Relaxed point defects in AgAlTe2 (I-42d)

Each is one defect in a periodic cell, named by the atoms that it adds and removes. Nearby atoms may have rearranged, and its site needn't be the most stable one. Unless it was free, the lattice is the bulk crystal's, which may come from another functional.

Al in place of one Te atom (Ag12Al13Te23, charge +5), loosely relaxed in r2SCAN:
48
Lattice="-9.5672 3.1891 -6.043 -3.1891 9.5672 6.043 3.1891 9.5672 -6.043" pbc="T T T"
Ag -6.746 16.089 -8.999
Ag -6.258 9.037 -8.875
Al -2.673 12.012 -8.558
Te -4.911 11.22 -7.673
Te -7.94 14.106 -7.526
Te -8.114 7.77 -7.313
Al -5.759 7.053 -6.655
Ag -2.975 9.831 -6.268
Ag -9.446 9.895 -6.066
Ag 2.77 9.424 -6.044
Ag -9.488 15.958 -6.046
Al -6.192 12.747 -5.93
Te -4.678 8.164 -4.595
Te -4.643 14.32 -4.58
Te -1.159 11.192 -4.524
Al 1.621 11.177 -4.507
Te -7.671 17.413 -4.549
Te -7.783 11.293 -4.449
Te 1.57 7.746 -4.31
Ag -3.203 6.295 -3.184
Al -6.344 9.58 -3.093
Al -6.14 15.854 -3.068
Ag -3.109 12.667 -2.955
Al -0.022 9.307 -2.871
Ag -9.589 12.75 -2.893
Te -8.036 8.083 -1.664
Te -4.87 4.674 -1.623
Te -7.855 14.513 -1.586
Te -1.569 1.845 -1.52
Te -1.755 8.021 -1.511
Te -4.774 11.022 -1.517
Te -1.494 14.438 -1.529
Te -4.665 17.394 -1.489
Te -11.209 11.136 -1.349
Al -3.183 3.479 -0.103
Ag -6.384 6.532 -0.071
Al -9.54 9.543 0.002
Al -3.2 9.621 0.028
Ag -6.243 12.852 -0.042
Al -3.103 15.874 -0.034
Te -1.642 4.986 1.401
Te -7.933 11.123 1.404
Te -4.607 7.96 1.493
Te -1.583 11.111 1.476
Te -4.54 14.331 1.529
Al -2.987 12.752 2.92
Ag -6.293 9.542 3.029
Al -3.176 6.47 3.102

Al in place of one Te atom (Ag12Al13Te23, charge -3), loosely relaxed in r2SCAN:
48
Lattice="-9.5672 3.1891 -6.043 -3.1891 9.5672 6.043 3.1891 9.5672 -6.043" pbc="T T T"
Ag -6.279 12.759 -11.969
Ag -6.313 9.6 -9.056
Te -7.935 7.857 -7.617
Te -4.694 11.26 -7.537
Te -7.924 14.193 -7.547
Ag -9.522 9.517 -6.05
Al -6.324 12.678 -6.088
Ag -3.162 9.531 -5.978
Ag -9.507 15.933 -6.033
Al -6.651 6.159 -5.846
Te -4.947 7.936 -4.574
Te 1.441 7.934 -4.564
Te -4.863 14.326 -4.596
Te -7.764 17.55 -4.559
Al -8.182 4.756 -4.516
Te -1.376 11.144 -4.534
Te -7.807 11.153 -4.517
Al -6.578 3.386 -3.255
Ag -9.416 6.391 -3.152
Al -6.34 15.891 -3.057
Ag -3.251 6.376 -2.993
Al -6.328 9.516 -3.046
Al 0.054 9.546 -3.01
Ag -9.509 12.789 -2.974
Ag -3.124 12.761 -3.038
Te -1.547 1.697 -1.532
Te -4.767 4.55 -1.534
Te -7.95 8.116 -1.512
Te -1.583 8.101 -1.51
Te -11.153 11.048 -1.504
Te -4.757 11.032 -1.527
Te -1.564 14.513 -1.495
Te -7.965 14.579 -1.519
Te -4.755 17.381 -1.532
Ag -6.284 6.35 -0.074
Ag -6.482 12.722 -0.067
Al -3.121 3.203 -0.04
Al -9.492 9.617 -0.012
Al -3.166 9.584 -0.009
Al -3.229 15.907 0.027
Te -1.727 4.794 1.545
Te -4.629 7.992 1.495
Te -1.729 11.177 1.515
Te -4.712 14.299 1.487
Te -8.121 11.167 1.555
Al -3.144 6.403 3.006
Ag -6.37 9.582 3.015
Al -3.194 12.795 3.037

Al in place of one Te atom (Ag12Al13Te23, charge +4, atomic moments summing to 0.6 μB), relaxed in r2SCAN:
48
Lattice="-9.5672 3.1891 -6.043 -3.1891 9.5672 6.043 3.1891 9.5672 -6.043" pbc="T T T"
Ag -6.755 16.122 -8.877
Ag -6.29 9.058 -8.846
Al -2.693 12.054 -8.561
Te -4.899 11.218 -7.631
Te -7.977 14.107 -7.433
Te -8.161 7.746 -7.325
Al -5.787 7.083 -6.689
Ag -2.966 9.835 -6.195
Ag -9.485 9.866 -6.043
Ag -9.519 16.012 -6.015
Al -6.218 12.756 -5.92
Te -4.7 8.135 -4.594
Te -1.105 11.171 -4.518
Al 1.872 11.156 -4.494
Te -7.778 11.259 -4.455
Te -4.656 14.301 -4.546
Te -7.678 17.445 -4.527
Te 1.576 7.725 -4.318
Ag -3.207 6.288 -3.158
Al -6.336 9.57 -3.083
Al -6.144 15.868 -3.065
Ag -3.039 12.636 -2.986
Al 0.026 9.332 -2.881
Ag -9.579 12.767 -2.946
Te -1.59 1.801 -1.597
Te -4.834 4.654 -1.566
Te -7.989 8.081 -1.619
Te -7.875 14.533 -1.601
Te -1.731 8.034 -1.533
Te -4.761 11.03 -1.543
Te -1.511 14.468 -1.536
Te -4.675 17.411 -1.49
Te -11.172 11.109 -1.412
Al -3.116 3.407 -0.089
Ag -6.25 12.849 -0.075
Ag -0.389 18.927 -0.084
Ag -6.37 6.497 -0.029
Al -9.543 9.542 -0.017
Al -3.196 9.612 0
Al -3.111 15.897 -0.026
Te -1.656 4.977 1.434
Te -8.005 11.19 1.368
Te -4.624 7.997 1.496
Te -1.616 11.128 1.462
Te -4.568 14.337 1.499
Al -3.055 12.734 2.9
Ag -6.386 9.572 2.958
Al -3.186 6.473 3.067

Al in place of one Te atom (Ag12Al13Te23, charge -2, atomic moments summing to 0.3 μB), relaxed in r2SCAN:
48
Lattice="-9.5672 3.1891 -6.043 -3.1891 9.5672 6.043 3.1891 9.5672 -6.043" pbc="T T T"
Ag -6.619 13.365 -11.554
Ag -6.573 15.378 -9.517
Ag -6.305 9.629 -9.13
Te -7.927 7.91 -7.643
Te -4.727 11.254 -7.526
Te -8.025 14.151 -7.443
Al -6.461 6.334 -6.015
Ag -9.515 9.545 -6.028
Ag -3.096 9.597 -5.99
Al -6.34 12.685 -6.042
Ag -9.578 15.981 -5.98
Te -4.865 7.992 -4.585
Te 1.44 7.991 -4.562
Te -4.862 14.339 -4.594
Te -7.758 17.558 -4.578
Al -7.725 4.794 -4.543
Te -7.816 11.154 -4.474
Te -1.374 11.183 -4.495
Al -6.434 3.229 -3.133
Al -6.331 15.92 -3.082
Ag -3.246 6.34 -3.006
Al -6.358 9.476 -3.037
Al 0.004 9.523 -2.979
Ag -3.182 12.745 -3.014
Ag -9.596 12.717 -2.91
Te -8.089 8.007 -1.706
Te -1.64 1.78 -1.587
Te -7.942 14.557 -1.568
Te -4.779 4.583 -1.49
Te -1.617 8.073 -1.495
Te -4.795 10.996 -1.511
Te -1.581 14.508 -1.512
Te -4.764 17.398 -1.533
Te -11.268 11.14 -1.321
Ag -6.396 6.432 -0.135
Al -9.503 9.58 -0.103
Al -3.131 3.259 0.019
Al -3.187 9.571 0.005
Ag -6.445 12.752 -0.038
Al -3.203 15.943 -0.002
Te -4.621 7.927 1.475
Te -8.069 11.088 1.494
Te -1.74 11.154 1.541
Te -4.673 14.337 1.475
Te -1.682 4.809 1.594
Ag -6.341 9.512 2.972
Al -3.182 12.809 3.023
Al -3.118 6.442 3.082

Al in place of one Ag atom (Ag11Al13Te24, charge +2), relaxed in r2SCAN:
48
Lattice="-9.5672 3.1891 -6.043 -3.1891 9.5672 6.043 3.1891 9.5672 -6.043" pbc="T T T"
Ag -6.358 9.583 -9.069
Al -3.198 12.659 -9.017
Te -7.987 7.874 -7.568
Te -4.808 11.267 -7.502
Te -7.952 14.24 -7.542
Al -6.383 6.393 -6.127
Ag -3.24 9.497 -5.997
Al -6.396 12.762 -6.012
Al -0.039 12.761 -5.977
Ag -9.548 15.957 -6.035
Al -6.363 19.135 -5.971
Te -7.907 4.707 -4.583
Te 1.536 8.048 -4.593
Te -4.995 7.914 -4.498
Te -1.494 11.14 -4.538
Te -7.869 11.175 -4.511
Te -4.914 14.362 -4.544
Te -7.843 17.545 -4.517
Al -0.088 15.959 -3.075
Ag -9.6 6.384 -3.046
Ag -3.194 6.376 -3.026
Al -6.411 9.579 -3.019
Al 0.004 9.648 -2.998
Ag -9.567 12.79 -2.994
Ag -3.223 12.752 -3.029
Al -6.369 15.938 -3.029
Ag -3.174 19.099 -3.002
Te -1.569 8.105 -1.566
Te -1.517 1.676 -1.464
Te -4.774 4.614 -1.537
Te -8.039 8.134 -1.532
Te -4.799 11.026 -1.518
Te -11.241 11.104 -1.458
Te -7.953 14.477 -1.499
Te -1.583 14.462 -1.538
Te -4.792 17.41 -1.499
Al -3.174 9.568 -0.062
Al -3.177 15.923 -0.078
Al -0.001 0.007 -0.001
Ag -6.4 6.379 -0.041
Ag -0.004 6.416 0.006
Ag -6.326 12.78 0.025
Te -4.669 7.994 1.447
Te -1.739 4.821 1.506
Te -1.7 11.135 1.47
Te -8.069 11.173 1.528
Te -4.593 14.375 1.533
Al -3.093 12.754 2.964

Al in place of one Ag atom (Ag11Al13Te24, charge +1, atomic moments summing to 0.5 μB), relaxed in r2SCAN:
48
Lattice="-9.5672 3.1891 -6.043 -3.1891 9.5672 6.043 3.1891 9.5672 -6.043" pbc="T T T"
Ag -6.346 9.597 -9.093
Al -3.21 12.704 -9.063
Ag -6.409 15.919 -9.108
Te -7.971 7.876 -7.58
Te -4.8 11.295 -7.53
Te -7.971 14.235 -7.535
Al -6.402 6.38 -6.098
Ag -3.207 9.544 -6.022
Ag -9.564 9.591 -6.043
Al -6.393 12.76 -6.022
Al -0.1 12.851 -6.026
Ag -9.569 15.942 -6.002
Ag -3.191 15.954 -5.998
Al -6.278 19.035 -6.008
Te -7.912 4.694 -4.615
Te 1.495 8.046 -4.566
Te -4.964 7.943 -4.543
Te -7.852 11.165 -4.514
Te -1.482 11.174 -4.541
Te -4.924 14.347 -4.518
Te -7.821 17.525 -4.516
Ag -3.193 6.394 -3.03
Al -6.386 9.559 -3.025
Al -0.012 9.63 -3.006
Ag -9.573 12.773 -2.996
Ag -3.207 12.753 -3.006
Al -6.374 15.931 -3.009
Al -0.008 15.937 -3.021
Ag -3.158 19.138 -2.976
Te -4.852 4.694 -1.553
Te -1.654 1.847 -1.484
Te -7.949 8.036 -1.548
Te -1.588 8.118 -1.534
Te -11.066 10.936 -1.474
Te -4.797 11.015 -1.504
Te -7.967 14.479 -1.495
Te -1.58 14.475 -1.507
Te -4.785 17.411 -1.505
Al -3.192 9.563 -0.011
Ag -6.361 12.754 0.024
Al -3.179 15.948 -0.043
Te -1.741 4.806 1.5
Te -4.636 7.983 1.535
Te -8.083 11.145 1.527
Te -1.741 11.149 1.526
Te -4.63 14.384 1.507
Al -3.168 12.791 2.994
Al -3.214 9.537 5.836

One interstitial Ag atom (Ag25Al24Te48, charge +1), loosely relaxed in r2SCAN:
97
Lattice="-9.5672 -9.5672 -6.043 9.5672 -9.5672 -6.043 6.3782 -6.3782 12.086" pbc="T T T"
Te 1.733 -17.529 -10.574
Ag -0.002 -15.947 -9.063
Te -4.783 -14.217 -7.554
Te 1.59 -14.215 -7.552
Te 1.61 -20.574 -7.531
Ag 3.171 -15.961 -6.063
Al -6.364 -12.741 -6.064
Al 6.315 -12.692 -6.114
Al -0.012 -12.761 -6.047
Te 7.811 -11.125 -4.576
Te 4.921 -20.726 -4.532
Te 1.451 -17.537 -4.532
Te -1.462 -14.353 -4.535
Te 4.909 -14.35 -4.539
Ag 7.994 -14.364 -4.532
Te -4.919 -11.165 -4.535
Te 1.445 -11.169 -4.536
Te -1.462 -7.973 -4.54
Te 4.916 -7.978 -4.54
Ag 3.162 -19.157 -3.035
Al 6.311 -16.007 -2.956
Al -0.011 -15.946 -3.023
Ag -3.192 -12.764 -3.026
Ag 3.166 -12.747 -3.009
Ag 9.6 -12.674 -2.997
Al -6.38 -9.567 -3.042
Al -0.017 -9.577 -3.036
Al 6.357 -9.546 -2.999
Ag -3.215 -6.408 -3.045
Ag 3.198 -6.368 -3.032
Te 4.781 -23.776 -1.516
Te -1.599 -17.404 -1.511
Te 4.728 -17.444 -1.473
Te 1.589 -14.493 -1.518
Te 7.938 -14.499 -1.478
Te -1.593 -11.036 -1.516
Te 4.77 -11.02 -1.512
Te -4.792 -8.12 -1.516
Te 1.61 -8.131 -1.544
Te 7.971 -8.106 -1.51
Te -1.621 -4.634 -1.543
Ag 6.377 -19.161 0.007
Al 9.601 -15.963 0.015
Al 3.155 -15.941 0.023
Ag -6.37 -12.761 0.003
Ag -0.001 -12.765 -0.004
Ag 6.343 -12.726 0.031
Al -3.206 -9.592 -0.03
Al 3.184 -9.571 0.015
Al 9.554 -9.558 0.01
Ag 0.044 -6.471 -0.021
Ag 6.377 -6.377 0.002
Te 4.639 -20.738 1.517
Te 1.712 -17.545 1.521
Te 8.099 -17.536 1.492
Te -1.735 -14.35 1.503
Te 4.637 -14.359 1.516
Te 11.023 -14.342 1.51
Te 1.728 -11.175 1.503
Te 8.106 -11.16 1.513
Te 4.648 -7.975 1.508
Te 1.756 -4.785 1.51
Te -1.757 -8.011 1.554
Al 3.186 -19.135 3.02
Al 9.538 -19.145 2.999
Ag 6.368 -15.954 3.023
Ag -0.005 -15.933 3.016
Ag 12.766 -15.933 3.004
Al -3.187 -12.76 3.015
Al 3.187 -12.756 3.026
Al 9.557 -12.756 3.027
Ag 0.025 -9.604 3.041
Ag 6.377 -9.566 3.023
Al 3.206 -6.395 3.037
Te 4.777 -17.682 4.53
Te 11.105 -17.634 4.49
Te 1.597 -14.218 4.53
Te 7.953 -14.21 4.522
Te -1.597 -11.309 4.531
Te 4.777 -11.293 4.528
Te 11.151 -11.305 4.536
Te 1.6 -7.846 4.531
Te 4.783 -4.921 4.534
Ag -3.164 -15.912 6.02
Ag 3.19 -15.948 6.038
Al 0.005 -12.762 6.035
Al 6.366 -12.752 6.034
Al 12.753 -12.756 6.041
Ag 3.19 -9.574 6.049
Ag 9.561 -9.566 6.04
Al 6.379 -6.379 6.04
Ag 9.528 -15.923 6.053
Te 1.451 -11.161 7.55
Te 7.836 -11.17 7.545
Te 4.922 -7.976 7.552
Al 6.413 -9.549 9.041
Te 7.975 -8.101 10.574

One Ag vacancy (Ag23Al24Te48, charge -1), relaxed in r2SCAN:
95
Lattice="-9.5672 -9.5672 -6.043 9.5672 -9.5672 -6.043 6.3782 -6.3782 12.086" pbc="T T T"
Te 1.674 -17.67 -10.726
Ag 0.071 -16.029 -9.156
Te 1.599 -20.589 -7.578
Te -4.785 -14.209 -7.55
Te 1.586 -14.233 -7.59
Ag 3.181 -22.312 -6.052
Al 0.001 -19.133 -6.075
Ag 3.194 -15.939 -6.056
Al 0.005 -12.774 -6.063
Al -6.405 -12.727 -6.081
Al 6.415 -12.729 -6.008
Ag 3.204 -9.578 -6.049
Te 7.897 -11.046 -4.677
Te 4.92 -20.737 -4.524
Te 1.45 -17.537 -4.544
Te -1.457 -14.356 -4.538
Te 4.926 -14.348 -4.536
Te -4.92 -11.174 -4.532
Te 1.454 -11.173 -4.543
Te -1.457 -7.977 -4.54
Te 4.924 -7.968 -4.534
Ag 9.508 -12.681 -3.106
Al 6.408 -9.609 -3.081
Al -6.404 -9.532 -3.078
Ag 3.185 -19.133 -3.028
Al -0.005 -15.951 -3.022
Al 6.373 -15.937 -3.013
Ag -3.193 -12.763 -3.021
Ag 3.188 -12.762 -3.019
Al -0.002 -9.574 -3.027
Ag -3.193 -6.374 -3.021
Ag 3.192 -6.383 -3.023
Te -1.602 -17.399 -1.505
Te 4.78 -17.4 -1.499
Te 1.583 -14.491 -1.504
Te 7.992 -14.47 -1.534
Te -1.594 -11.026 -1.505
Te 4.796 -11.026 -1.525
Te -4.792 -8.118 -1.526
Te 1.587 -8.115 -1.51
Te 7.97 -8.115 -1.54
Te -1.602 -4.65 -1.51
Te 4.906 -23.842 -1.369
Ag 6.381 -19.15 0.005
Al 3.173 -15.952 0.013
Al 9.575 -15.928 0
Ag -0.015 -12.764 0.027
Ag 6.38 -12.762 -0.005
Al -3.206 -9.571 -0.001
Al 3.198 -9.573 -0.016
Ag 0.002 -6.37 0.014
Ag 6.386 -6.393 -0.015
Te 4.644 -20.748 1.513
Te 1.711 -17.53 1.538
Te 8.119 -17.535 1.504
Te -1.741 -14.353 1.54
Te 4.639 -14.35 1.512
Te 11.045 -14.359 1.531
Te 1.741 -11.156 1.508
Te 8.119 -11.16 1.5
Te -1.747 -7.975 1.514
Te 4.641 -7.976 1.507
Te 1.739 -4.771 1.516
Al 3.187 -19.151 3.009
Al 9.58 -19.133 3.023
Ag 6.38 -15.946 3.022
Al 3.179 -12.762 3.033
Al 9.576 -12.751 3.018
Ag 0.002 -9.562 3.026
Ag 6.378 -9.569 3.016
Al 3.187 -6.37 3.016
Ag -0.082 -16.015 3.108
Ag 12.831 -15.881 3.103
Al -3.232 -12.782 3.073
Te 4.78 -17.688 4.525
Te 11.18 -17.686 4.524
Te 1.576 -14.21 4.526
Te 7.976 -14.207 4.534
Te -1.586 -11.301 4.524
Te 4.782 -11.3 4.534
Te 11.166 -11.303 4.534
Te 1.602 -7.829 4.538
Te 4.786 -4.931 4.541
Ag 3.175 -15.946 6.033
Al 12.787 -12.791 6.004
Ag 9.566 -9.568 6.046
Al -0.038 -12.788 6.077
Al 6.384 -12.747 6.051
Ag 3.197 -9.56 6.064
Al 6.375 -6.38 6.071
Te 1.445 -11.169 7.545
Te 7.831 -11.153 7.57
Te 4.925 -7.977 7.58
Al 6.415 -9.542 9.122
Te 7.85 -8.056 10.721
